Relaxed crystal structures

WSb2O6 (P21), relaxed in r2SCANh:
{"group": "P2_1", "cell": {"a": 5.566, "b": 4.974, "c": 9.285, "beta": 97.01}, "sites": [["W", "2a", 0.2432, 0, 0.4902], ["Sb", "2a", 0.1171, 0.509, 0.1683], ["Sb", "2a", 0.3846, 0.4006, 0.8305], ["O", "2a", 0.0328, 0.6832, 0.5588], ["O", "2a", 0.1112, 0.2714, 0.9328], ["O", "2a", 0.2323, 0.8044, 0.3163], ["O", "2a", 0.2714, 0.0953, 0.687], ["O", "2a", 0.3857, 0.6456, 0.0629], ["O", "2a", 0.4623, 0.2364, 0.4429]]}

UW7Sb16O48 (P1), relaxed in r2SCANh:
{"group": "P1", "cell": {"a": 11.205, "b": 9.975, "c": 9.335, "alpha": 90.42, "beta": 97.22, "gamma": 89.94}, "sites": [["U", "1a", 0.1173, 0.9738, 0.5004], ["W", "1a", 0.621, 0.0034, 0.4894], ["W", "1a", 0.1204, 0.5026, 0.4881], ["W", "1a", 0.6168, 0.4714, 0.5016], ["W", "1a", 0.3608, 0.2379, 0.5032], ["W", "1a", 0.8846, 0.2463, 0.5079], ["W", "1a", 0.3922, 0.7378, 0.5089], ["W", "1a", 0.8546, 0.7353, 0.5003], ["Sb", "1a", 0.0513, 0.255, 0.1748], ["Sb", "1a", 0.561, 0.2564, 0.1674], ["Sb", "1a", 0.0549, 0.7428, 0.1459], ["Sb", "1a", 0.5611, 0.7531, 0.1714], ["Sb", "1a", 0.4397, 0.0104, 0.8308], ["Sb", "1a", 0.9366, 0.0124, 0.8283], ["Sb", "1a", 0.444, 0.5011, 0.8328], ["Sb", "1a", 0.9386, 0.5093, 0.8258], ["Sb", "1a", 0.192, 0.2131, 0.8547], ["Sb", "1a", 0.6904, 0.2018, 0.8295], ["Sb", "1a", 0.1971, 0.6977, 0.8255], ["Sb", "1a", 0.6906, 0.7014, 0.832], ["Sb", "1a", 0.3098, 0.4466, 0.1735], ["Sb", "1a", 0.8061, 0.4538, 0.1709], ["Sb", "1a", 0.3112, 0.9408, 0.1721], ["Sb", "1a", 0.8105, 0.9467, 0.1696], ["O", "1a", 0.0187, 0.3415, 0.5584], ["O", "1a", 0.5207, 0.3382, 0.5546], ["O", "1a", 0.01, 0.8265, 0.5642], ["O", "1a", 0.5231, 0.8355, 0.559], ["O", "1a", 0.481, 0.0885, 0.4419], ["O", "1a", 0.9602, 0.0927, 0.4413], ["O", "1a", 0.4871, 0.5853, 0.4438], ["O", "1a", 0.983, 0.5886, 0.437], ["O", "1a", 0.0531, 0.1371, 0.9383], ["O", "1a", 0.5562, 0.1362, 0.9343], ["O", "1a", 0.0567, 0.6403, 0.9284], ["O", "1a", 0.557, 0.6324, 0.9342], ["O", "1a", 0.4427, 0.3833, 0.0658], ["O", "1a", 0.945, 0.389, 0.0719], ["O", "1a", 0.4446, 0.8796, 0.067], ["O", "1a", 0.9413, 0.8792, 0.0591], ["O", "1a", 0.1195, 0.3996, 0.3173], ["O", "1a", 0.6188, 0.4062, 0.3118], ["O", "1a", 0.1116, 0.8949, 0.3088], ["O", "1a", 0.6154, 0.904, 0.3158], ["O", "1a", 0.3893, 0.1582, 0.684], ["O", "1a", 0.8794, 0.1642, 0.6902], ["O", "1a", 0.3879, 0.6468, 0.6842], ["O", "1a", 0.8813, 0.6524, 0.6841], ["O", "1a", 0.1337, 0.0576, 0.6901], ["O", "1a", 0.6341, 0.0482, 0.6867], ["O", "1a", 0.1332, 0.549, 0.6851], ["O", "1a", 0.6384, 0.5491, 0.6869], ["O", "1a", 0.3732, 0.3047, 0.3158], ["O", "1a", 0.864, 0.3065, 0.3146], ["O", "1a", 0.3686, 0.7912, 0.3136], ["O", "1a", 0.8638, 0.7981, 0.3131], ["O", "1a", 0.1939, 0.3126, 0.0711], ["O", "1a", 0.6935, 0.3248, 0.0626], ["O", "1a", 0.1953, 0.8168, 0.0612], ["O", "1a", 0.6934, 0.8208, 0.0656], ["O", "1a", 0.3081, 0.0785, 0.9394], ["O", "1a", 0.8052, 0.0758, 0.9362], ["O", "1a", 0.3063, 0.5668, 0.931], ["O", "1a", 0.809, 0.5771, 0.9355], ["O", "1a", 0.2374, 0.1266, 0.4328], ["O", "1a", 0.7247, 0.1243, 0.4439], ["O", "1a", 0.231, 0.6171, 0.4433], ["O", "1a", 0.7328, 0.6164, 0.444], ["O", "1a", 0.2709, 0.3703, 0.5584], ["O", "1a", 0.767, 0.3692, 0.5542], ["O", "1a", 0.2826, 0.8605, 0.5614], ["O", "1a", 0.7657, 0.8695, 0.5556]]}

OsW7Sb16O48 (P1), relaxed in r2SCANh:
{"group": "P1", "cell": {"a": 11.093, "b": 9.889, "c": 9.324, "alpha": 90.33, "beta": 96.42, "gamma": 89.8}, "sites": [["Os", "1a", 0.1109, 0.9772, 0.4979], ["W", "1a", 0.6215, 0.0008, 0.4902], ["W", "1a", 0.1207, 0.4981, 0.4914], ["W", "1a", 0.6114, 0.4766, 0.5002], ["W", "1a", 0.3544, 0.2297, 0.502], ["W", "1a", 0.8852, 0.2414, 0.5098], ["W", "1a", 0.3789, 0.746, 0.5085], ["W", "1a", 0.8584, 0.7368, 0.5006], ["Sb", "1a", 0.0411, 0.2532, 0.1854], ["Sb", "1a", 0.5595, 0.2546, 0.1698], ["Sb", "1a", 0.0577, 0.7389, 0.1397], ["Sb", "1a", 0.5583, 0.7529, 0.1708], ["Sb", "1a", 0.4402, 0.0097, 0.8318], ["Sb", "1a", 0.9419, 0.002, 0.828], ["Sb", "1a", 0.4437, 0.5016, 0.8305], ["Sb", "1a", 0.9392, 0.5104, 0.8285], ["Sb", "1a", 0.1941, 0.2215, 0.8669], ["Sb", "1a", 0.6935, 0.201, 0.8307], ["Sb", "1a", 0.2012, 0.7009, 0.8199], ["Sb", "1a", 0.6899, 0.7051, 0.8307], ["Sb", "1a", 0.3069, 0.4456, 0.1752], ["Sb", "1a", 0.8031, 0.4541, 0.1746], ["Sb", "1a", 0.3091, 0.9498, 0.1738], ["Sb", "1a", 0.8098, 0.9464, 0.17], ["O", "1a", 0.0192, 0.3408, 0.5616], ["O", "1a", 0.5189, 0.3404, 0.5535], ["O", "1a", 0.0032, 0.8429, 0.5532], ["O", "1a", 0.5125, 0.8425, 0.5605], ["O", "1a", 0.4811, 0.0906, 0.4407], ["O", "1a", 0.9755, 0.0921, 0.4395], ["O", "1a", 0.4852, 0.5902, 0.4448], ["O", "1a", 0.984, 0.5889, 0.4393], ["O", "1a", 0.0539, 0.1311, 0.9328], ["O", "1a", 0.5564, 0.137, 0.9341], ["O", "1a", 0.0573, 0.6431, 0.9335], ["O", "1a", 0.5534, 0.6363, 0.9321], ["O", "1a", 0.4427, 0.3835, 0.0668], ["O", "1a", 0.9452, 0.3918, 0.0725], ["O", "1a", 0.445, 0.8853, 0.0694], ["O", "1a", 0.9449, 0.8796, 0.0599], ["O", "1a", 0.1193, 0.3971, 0.317], ["O", "1a", 0.6214, 0.406, 0.3108], ["O", "1a", 0.1187, 0.9093, 0.3232], ["O", "1a", 0.615, 0.9027, 0.3151], ["O", "1a", 0.3873, 0.1564, 0.6851], ["O", "1a", 0.8845, 0.1535, 0.6867], ["O", "1a", 0.3786, 0.6508, 0.6868], ["O", "1a", 0.8853, 0.6569, 0.6865], ["O", "1a", 0.1385, 0.0429, 0.6731], ["O", "1a", 0.6323, 0.0516, 0.6856], ["O", "1a", 0.1308, 0.5522, 0.687], ["O", "1a", 0.638, 0.5492, 0.6879], ["O", "1a", 0.3694, 0.3008, 0.3146], ["O", "1a", 0.8733, 0.301, 0.3096], ["O", "1a", 0.3638, 0.7954, 0.3134], ["O", "1a", 0.8632, 0.7966, 0.3102], ["O", "1a", 0.1921, 0.3115, 0.0695], ["O", "1a", 0.6952, 0.3217, 0.0641], ["O", "1a", 0.1963, 0.8241, 0.0621], ["O", "1a", 0.6934, 0.8203, 0.0644], ["O", "1a", 0.3085, 0.0808, 0.9437], ["O", "1a", 0.8059, 0.0675, 0.9321], ["O", "1a", 0.3039, 0.5668, 0.9308], ["O", "1a", 0.8073, 0.58, 0.9365], ["O", "1a", 0.2302, 0.1213, 0.4411], ["O", "1a", 0.7297, 0.1195, 0.4411], ["O", "1a", 0.2321, 0.613, 0.4418], ["O", "1a", 0.735, 0.6154, 0.4453], ["O", "1a", 0.2683, 0.3691, 0.561], ["O", "1a", 0.7701, 0.3646, 0.5505], ["O", "1a", 0.2636, 0.8605, 0.5552], ["O", "1a", 0.7587, 0.8662, 0.5568]]}

W8Sb16O47Se (P1), relaxed in r2SCANh:
{"group": "P1", "cell": {"a": 11.197, "b": 10.082, "c": 9.409, "alpha": 89.46, "beta": 97.76, "gamma": 89.69}, "sites": [["W", "1a", 0.1109, 0.9772, 0.4979], ["W", "1a", 0.6325, 0.0135, 0.5147], ["W", "1a", 0.1287, 0.5099, 0.5078], ["W", "1a", 0.613, 0.4846, 0.5204], ["W", "1a", 0.3617, 0.2386, 0.526], ["W", "1a", 0.8868, 0.2627, 0.5336], ["W", "1a", 0.3916, 0.7545, 0.5277], ["W", "1a", 0.859, 0.7378, 0.5132], ["Sb", "1a", 0.0586, 0.2651, 0.195], ["Sb", "1a", 0.5692, 0.2694, 0.188], ["Sb", "1a", 0.0682, 0.7586, 0.166], ["Sb", "1a", 0.5683, 0.7756, 0.1948], ["Sb", "1a", 0.4407, 0.0315, 0.8704], ["Sb", "1a", 0.9523, 0.0271, 0.86], ["Sb", "1a", 0.4511, 0.5145, 0.8563], ["Sb", "1a", 0.9446, 0.5236, 0.8497], ["Sb", "1a", 0.2049, 0.2456, 0.8925], ["Sb", "1a", 0.6981, 0.2093, 0.8506], ["Sb", "1a", 0.201, 0.7006, 0.8397], ["Sb", "1a", 0.694, 0.713, 0.8463], ["Sb", "1a", 0.3204, 0.4589, 0.2043], ["Sb", "1a", 0.8147, 0.4613, 0.1952], ["Sb", "1a", 0.3151, 0.954, 0.2], ["Sb", "1a", 0.8186, 0.9585, 0.187], ["O", "1a", 0.0222, 0.3539, 0.5774], ["O", "1a", 0.5246, 0.3542, 0.577], ["O", "1a", 0.0223, 0.8479, 0.5569], ["O", "1a", 0.5227, 0.8525, 0.576], ["O", "1a", 0.4958, 0.1063, 0.4692], ["O", "1a", 0.9979, 0.1033, 0.4723], ["O", "1a", 0.4911, 0.5993, 0.462], ["O", "1a", 0.9916, 0.6024, 0.46], ["O", "1a", 0.0605, 0.1637, 0.9709], ["O", "1a", 0.5713, 0.1491, 0.9625], ["O", "1a", 0.0659, 0.6471, 0.9528], ["O", "1a", 0.5647, 0.6443, 0.9508], ["O", "1a", 0.451, 0.4, 0.0932], ["O", "1a", 0.949, 0.3977, 0.093], ["O", "1a", 0.4492, 0.9012, 0.0911], ["O", "1a", 0.9488, 0.8899, 0.0797], ["O", "1a", 0.1202, 0.4136, 0.3382], ["O", "1a", 0.626, 0.4174, 0.338], ["O", "1a", 0.1232, 0.9182, 0.3175], ["O", "1a", 0.6203, 0.9206, 0.3385], ["O", "1a", 0.4067, 0.1767, 0.7093], ["O", "1a", 0.8959, 0.1705, 0.7081], ["O", "1a", 0.3946, 0.661, 0.7017], ["O", "1a", 0.8999, 0.6678, 0.7001], ["Se", "1a", 0.1816, 0.019, 0.7569], ["O", "1a", 0.6514, 0.0547, 0.7095], ["O", "1a", 0.1424, 0.5513, 0.7053], ["O", "1a", 0.65, 0.5613, 0.703], ["O", "1a", 0.3759, 0.3104, 0.3395], ["O", "1a", 0.8693, 0.3075, 0.3363], ["O", "1a", 0.3771, 0.7975, 0.3276], ["O", "1a", 0.8673, 0.8045, 0.3279], ["O", "1a", 0.1996, 0.3347, 0.1], ["O", "1a", 0.6985, 0.3433, 0.0846], ["O", "1a", 0.2024, 0.8365, 0.0775], ["O", "1a", 0.6961, 0.8439, 0.0828], ["O", "1a", 0.3373, 0.1315, 0.9927], ["O", "1a", 0.8182, 0.0952, 0.9646], ["O", "1a", 0.3157, 0.58, 0.9531], ["O", "1a", 0.8167, 0.5952, 0.9542], ["O", "1a", 0.2439, 0.123, 0.4695], ["O", "1a", 0.7428, 0.1281, 0.4693], ["O", "1a", 0.2401, 0.6219, 0.4638], ["O", "1a", 0.7393, 0.6256, 0.4611], ["O", "1a", 0.2721, 0.3728, 0.5756], ["O", "1a", 0.7767, 0.3794, 0.5767], ["O", "1a", 0.2732, 0.8671, 0.5514], ["O", "1a", 0.7739, 0.8728, 0.5708]]}

W8Sb16O47S (P1), relaxed in r2SCANh:
{"group": "P1", "cell": {"a": 11.179, "b": 10.05, "c": 9.38, "alpha": 89.55, "beta": 97.67, "gamma": 89.78}, "sites": [["W", "1a", 0.111, 0.979, 0.501], ["W", "1a", 0.631, 0.0137, 0.5112], ["W", "1a", 0.128, 0.5114, 0.5066], ["W", "1a", 0.6122, 0.4857, 0.5185], ["W", "1a", 0.3609, 0.2402, 0.5235], ["W", "1a", 0.8864, 0.2631, 0.5318], ["W", "1a", 0.3902, 0.7557, 0.5256], ["W", "1a", 0.8584, 0.7389, 0.5107], ["Sb", "1a", 0.0582, 0.2655, 0.194], ["Sb", "1a", 0.5667, 0.2693, 0.1878], ["Sb", "1a", 0.0682, 0.7613, 0.1682], ["Sb", "1a", 0.5668, 0.7744, 0.191], ["Sb", "1a", 0.4368, 0.029, 0.8648], ["Sb", "1a", 0.9537, 0.0239, 0.8551], ["Sb", "1a", 0.4495, 0.5151, 0.8538], ["Sb", "1a", 0.9454, 0.5241, 0.8476], ["Sb", "1a", 0.202, 0.2426, 0.8864], ["Sb", "1a", 0.6969, 0.2065, 0.8494], ["Sb", "1a", 0.2007, 0.706, 0.8399], ["Sb", "1a", 0.6946, 0.7143, 0.8457], ["Sb", "1a", 0.3181, 0.4603, 0.2], ["Sb", "1a", 0.8131, 0.4607, 0.1917], ["Sb", "1a", 0.3151, 0.957, 0.1973], ["Sb", "1a", 0.8173, 0.9606, 0.183], ["O", "1a", 0.0224, 0.3545, 0.5767], ["O", "1a", 0.5244, 0.3538, 0.5753], ["O", "1a", 0.0222, 0.8482, 0.5588], ["O", "1a", 0.523, 0.8521, 0.5734], ["O", "1a", 0.4937, 0.1064, 0.466], ["O", "1a", 0.9963, 0.1033, 0.4697], ["O", "1a", 0.4897, 0.599, 0.459], ["O", "1a", 0.9904, 0.6027, 0.4572], ["O", "1a", 0.06, 0.1604, 0.9666], ["O", "1a", 0.569, 0.143, 0.959], ["O", "1a", 0.0652, 0.6497, 0.9507], ["O", "1a", 0.5637, 0.6453, 0.9489], ["O", "1a", 0.4498, 0.4004, 0.0899], ["O", "1a", 0.9482, 0.397, 0.09], ["O", "1a", 0.4485, 0.9013, 0.0874], ["O", "1a", 0.9494, 0.8917, 0.0786], ["O", "1a", 0.1203, 0.414, 0.336], ["O", "1a", 0.6258, 0.4167, 0.3352], ["O", "1a", 0.1237, 0.9187, 0.3192], ["O", "1a", 0.6196, 0.9205, 0.3347], ["O", "1a", 0.404, 0.177, 0.7074], ["O", "1a", 0.8948, 0.1691, 0.7057], ["O", "1a", 0.3935, 0.6616, 0.6996], ["O", "1a", 0.8977, 0.668, 0.6979], ["S", "1a", 0.1747, 0.0278, 0.7464], ["O", "1a", 0.6489, 0.0536, 0.7066], ["O", "1a", 0.1418, 0.5558, 0.7033], ["O", "1a", 0.6485, 0.5624, 0.7008], ["O", "1a", 0.3752, 0.312, 0.3365], ["O", "1a", 0.8702, 0.3079, 0.3342], ["O", "1a", 0.3753, 0.7994, 0.3257], ["O", "1a", 0.8685, 0.8066, 0.3261], ["O", "1a", 0.1983, 0.3347, 0.0953], ["O", "1a", 0.6975, 0.3394, 0.0825], ["O", "1a", 0.2014, 0.8392, 0.0756], ["O", "1a", 0.6965, 0.8416, 0.0801], ["O", "1a", 0.332, 0.1266, 0.9869], ["O", "1a", 0.8173, 0.0897, 0.9601], ["O", "1a", 0.3144, 0.5822, 0.9514], ["O", "1a", 0.8159, 0.5941, 0.9524], ["O", "1a", 0.2424, 0.1254, 0.4664], ["O", "1a", 0.7411, 0.1295, 0.4663], ["O", "1a", 0.239, 0.6242, 0.4607], ["O", "1a", 0.738, 0.6266, 0.4576], ["O", "1a", 0.272, 0.3754, 0.5742], ["O", "1a", 0.7765, 0.3803, 0.5751], ["O", "1a", 0.2738, 0.8699, 0.5538], ["O", "1a", 0.7733, 0.8744, 0.5685]]}

W8Sb16O47S (P1), relaxed in HSEsol:
{"group": "P1", "cell": {"a": 11.076, "b": 9.99, "c": 9.258, "alpha": 89.48, "beta": 97, "gamma": 89.88}, "sites": [["W", "1a", 0.111, 0.979, 0.501], ["W", "1a", 0.6301, 0.0118, 0.5117], ["W", "1a", 0.1274, 0.5099, 0.5068], ["W", "1a", 0.612, 0.4852, 0.518], ["W", "1a", 0.3606, 0.2393, 0.523], ["W", "1a", 0.8849, 0.2615, 0.5313], ["W", "1a", 0.3892, 0.7537, 0.525], ["W", "1a", 0.8582, 0.7377, 0.5108], ["Sb", "1a", 0.055, 0.2649, 0.193], ["Sb", "1a", 0.5634, 0.267, 0.1864], ["Sb", "1a", 0.0651, 0.7602, 0.1674], ["Sb", "1a", 0.5641, 0.7724, 0.1906], ["Sb", "1a", 0.4378, 0.0264, 0.8649], ["Sb", "1a", 0.9523, 0.0216, 0.8563], ["Sb", "1a", 0.4503, 0.5123, 0.8557], ["Sb", "1a", 0.9464, 0.5215, 0.8489], ["Sb", "1a", 0.2026, 0.24, 0.8843], ["Sb", "1a", 0.6976, 0.2083, 0.8506], ["Sb", "1a", 0.2025, 0.7062, 0.8409], ["Sb", "1a", 0.6954, 0.7138, 0.8469], ["Sb", "1a", 0.3148, 0.4608, 0.1982], ["Sb", "1a", 0.8096, 0.4616, 0.1897], ["Sb", "1a", 0.3129, 0.9578, 0.1956], ["Sb", "1a", 0.8139, 0.9609, 0.183], ["O", "1a", 0.0203, 0.3559, 0.5764], ["O", "1a", 0.5205, 0.3539, 0.5744], ["O", "1a", 0.0185, 0.8495, 0.5595], ["O", "1a", 0.5214, 0.8529, 0.5734], ["O", "1a", 0.4934, 0.1069, 0.4657], ["O", "1a", 0.997, 0.1053, 0.4713], ["O", "1a", 0.4899, 0.6001, 0.4581], ["O", "1a", 0.9906, 0.604, 0.4573], ["O", "1a", 0.0581, 0.1598, 0.9663], ["O", "1a", 0.5667, 0.1447, 0.9602], ["O", "1a", 0.0632, 0.6507, 0.9515], ["O", "1a", 0.5619, 0.6454, 0.9511], ["O", "1a", 0.4491, 0.4003, 0.0869], ["O", "1a", 0.9477, 0.3986, 0.0874], ["O", "1a", 0.4485, 0.9014, 0.0849], ["O", "1a", 0.9492, 0.894, 0.0771], ["O", "1a", 0.1204, 0.4146, 0.3336], ["O", "1a", 0.6256, 0.4158, 0.333], ["O", "1a", 0.1233, 0.9182, 0.318], ["O", "1a", 0.6202, 0.9205, 0.3326], ["O", "1a", 0.4005, 0.1769, 0.7087], ["O", "1a", 0.8918, 0.1695, 0.7075], ["O", "1a", 0.3911, 0.661, 0.7011], ["O", "1a", 0.8944, 0.6667, 0.6993], ["S", "1a", 0.1755, 0.0229, 0.7489], ["O", "1a", 0.6464, 0.0539, 0.7078], ["O", "1a", 0.1397, 0.5558, 0.7044], ["O", "1a", 0.6455, 0.5607, 0.702], ["O", "1a", 0.375, 0.311, 0.3341], ["O", "1a", 0.8705, 0.3078, 0.3324], ["O", "1a", 0.3766, 0.7996, 0.3241], ["O", "1a", 0.8688, 0.8055, 0.3245], ["O", "1a", 0.1972, 0.3334, 0.093], ["O", "1a", 0.6969, 0.3371, 0.0798], ["O", "1a", 0.2014, 0.8369, 0.0739], ["O", "1a", 0.6963, 0.8391, 0.0778], ["O", "1a", 0.33, 0.1221, 0.9887], ["O", "1a", 0.815, 0.0885, 0.9627], ["O", "1a", 0.3124, 0.5788, 0.9537], ["O", "1a", 0.8139, 0.5905, 0.9545], ["O", "1a", 0.2423, 0.1222, 0.4663], ["O", "1a", 0.7428, 0.127, 0.466], ["O", "1a", 0.241, 0.6218, 0.46], ["O", "1a", 0.738, 0.6236, 0.4568], ["O", "1a", 0.2685, 0.3734, 0.5733], ["O", "1a", 0.7727, 0.378, 0.5747], ["O", "1a", 0.2703, 0.8667, 0.5528], ["O", "1a", 0.7697, 0.8721, 0.5685]]}

WSb2O6 (P1), relaxed in r2SCANh:
{"group": "P1", "cell": {"a": 7.492, "b": 7.446, "c": 9.291, "alpha": 84.7, "beta": 95.36, "gamma": 96.76}, "sites": [["W", "1a", 0.0682, 0.4755, 0.509], ["W", "1a", 0.111, 0.979, 0.501], ["W", "1a", 0.5661, 0.4716, 0.5107], ["W", "1a", 0.6172, 0.9709, 0.5211], ["Sb", "1a", 0.2446, 0.7429, 0.1808], ["Sb", "1a", 0.3035, 0.2976, 0.1799], ["Sb", "1a", 0.3791, 0.11, 0.8421], ["Sb", "1a", 0.4317, 0.663, 0.8431], ["Sb", "1a", 0.7449, 0.2421, 0.1806], ["Sb", "1a", 0.799, 0.7953, 0.1811], ["Sb", "1a", 0.8806, 0.6118, 0.843], ["Sb", "1a", 0.9348, 0.1634, 0.8433], ["O", "1a", 0.0007, 0.7262, 0.0767], ["O", "1a", 0.0051, 0.8869, 0.3269], ["O", "1a", 0.0297, 0.3663, 0.6941], ["O", "1a", 0.063, 0.2086, 0.4514], ["O", "1a", 0.1213, 0.6999, 0.567], ["O", "1a", 0.1569, 0.5321, 0.3242], ["O", "1a", 0.1708, 0.0126, 0.6974], ["O", "1a", 0.1787, 0.1777, 0.9458], ["O", "1a", 0.3181, 0.5431, 0.0767], ["O", "1a", 0.3371, 0.9884, 0.4536], ["O", "1a", 0.3443, 0.4223, 0.5678], ["O", "1a", 0.3664, 0.8659, 0.9464], ["O", "1a", 0.5034, 0.2302, 0.0728], ["O", "1a", 0.5127, 0.387, 0.3245], ["O", "1a", 0.5242, 0.8691, 0.6947], ["O", "1a", 0.5576, 0.7075, 0.4527], ["O", "1a", 0.6259, 0.2006, 0.5664], ["O", "1a", 0.6492, 0.0323, 0.3235], ["O", "1a", 0.6771, 0.6785, 0.9432], ["O", "1a", 0.6777, 0.5127, 0.6948], ["O", "1a", 0.8157, 0.0402, 0.0774], ["O", "1a", 0.8366, 0.4875, 0.45], ["O", "1a", 0.8451, 0.9248, 0.5693], ["O", "1a", 0.8697, 0.3672, 0.9462]]}

W7Sb16O48Te (P1), relaxed in r2SCANh:
{"group": "P1", "cell": {"a": 11.091, "b": 9.855, "c": 9.303, "alpha": 90.1, "beta": 96.95, "gamma": 89.83}, "sites": [["Te", "1a", 0.1145, 0.9755, 0.501], ["W", "1a", 0.6224, 0.0013, 0.4902], ["W", "1a", 0.121, 0.5003, 0.49], ["W", "1a", 0.6113, 0.4753, 0.5005], ["W", "1a", 0.357, 0.2307, 0.5016], ["W", "1a", 0.8846, 0.2439, 0.5085], ["W", "1a", 0.3813, 0.7457, 0.5086], ["W", "1a", 0.8585, 0.7353, 0.5012], ["Sb", "1a", 0.0552, 0.2515, 0.1709], ["Sb", "1a", 0.5602, 0.255, 0.1667], ["Sb", "1a", 0.0569, 0.7554, 0.1694], ["Sb", "1a", 0.5576, 0.752, 0.1701], ["Sb", "1a", 0.4431, 0.0035, 0.8353], ["Sb", "1a", 0.9404, 0.0013, 0.8292], ["Sb", "1a", 0.44, 0.5024, 0.8329], ["Sb", "1a", 0.9412, 0.5056, 0.8322], ["Sb", "1a", 0.19, 0.2041, 0.8347], ["Sb", "1a", 0.6932, 0.2031, 0.8307], ["Sb", "1a", 0.191, 0.7025, 0.8306], ["Sb", "1a", 0.6911, 0.7042, 0.8332], ["Sb", "1a", 0.3058, 0.4496, 0.1692], ["Sb", "1a", 0.8085, 0.4533, 0.1718], ["Sb", "1a", 0.3071, 0.9537, 0.1701], ["Sb", "1a", 0.8072, 0.9536, 0.1686], ["O", "1a", 0.0201, 0.3392, 0.5614], ["O", "1a", 0.5165, 0.3396, 0.5539], ["O", "1a", 0.0199, 0.8335, 0.5608], ["O", "1a", 0.5151, 0.8417, 0.5619], ["O", "1a", 0.4812, 0.0904, 0.44], ["O", "1a", 0.979, 0.0882, 0.4389], ["O", "1a", 0.4846, 0.5921, 0.4458], ["O", "1a", 0.9821, 0.5885, 0.4377], ["O", "1a", 0.0539, 0.1338, 0.9324], ["O", "1a", 0.5564, 0.137, 0.9352], ["O", "1a", 0.0564, 0.6355, 0.9356], ["O", "1a", 0.5543, 0.635, 0.9327], ["O", "1a", 0.4434, 0.3852, 0.0653], ["O", "1a", 0.9454, 0.3874, 0.068], ["O", "1a", 0.4444, 0.8852, 0.0675], ["O", "1a", 0.9432, 0.8863, 0.0656], ["O", "1a", 0.1181, 0.3993, 0.3172], ["O", "1a", 0.6176, 0.4076, 0.3124], ["O", "1a", 0.1196, 0.9108, 0.3103], ["O", "1a", 0.6147, 0.9004, 0.3177], ["O", "1a", 0.3875, 0.1524, 0.6839], ["O", "1a", 0.881, 0.1533, 0.6854], ["O", "1a", 0.3816, 0.653, 0.6848], ["O", "1a", 0.8884, 0.6562, 0.6853], ["O", "1a", 0.1308, 0.0463, 0.691], ["O", "1a", 0.6339, 0.0516, 0.6855], ["O", "1a", 0.1343, 0.5503, 0.6855], ["O", "1a", 0.6399, 0.5498, 0.6863], ["O", "1a", 0.3645, 0.2979, 0.3139], ["O", "1a", 0.868, 0.2996, 0.3126], ["O", "1a", 0.3647, 0.8003, 0.3153], ["O", "1a", 0.8684, 0.8042, 0.3143], ["O", "1a", 0.1929, 0.3176, 0.0649], ["O", "1a", 0.6947, 0.3242, 0.063], ["O", "1a", 0.1926, 0.8242, 0.0656], ["O", "1a", 0.6935, 0.8198, 0.0663], ["O", "1a", 0.3066, 0.0738, 0.936], ["O", "1a", 0.8056, 0.0719, 0.9355], ["O", "1a", 0.3047, 0.5704, 0.9357], ["O", "1a", 0.8072, 0.5758, 0.9368], ["O", "1a", 0.2267, 0.1171, 0.4435], ["O", "1a", 0.73, 0.1196, 0.4396], ["O", "1a", 0.2314, 0.6184, 0.4413], ["O", "1a", 0.7346, 0.6193, 0.4437], ["O", "1a", 0.2696, 0.3677, 0.5595], ["O", "1a", 0.7694, 0.3664, 0.5521], ["O", "1a", 0.2656, 0.8698, 0.5589], ["O", "1a", 0.7661, 0.8698, 0.5586]]}
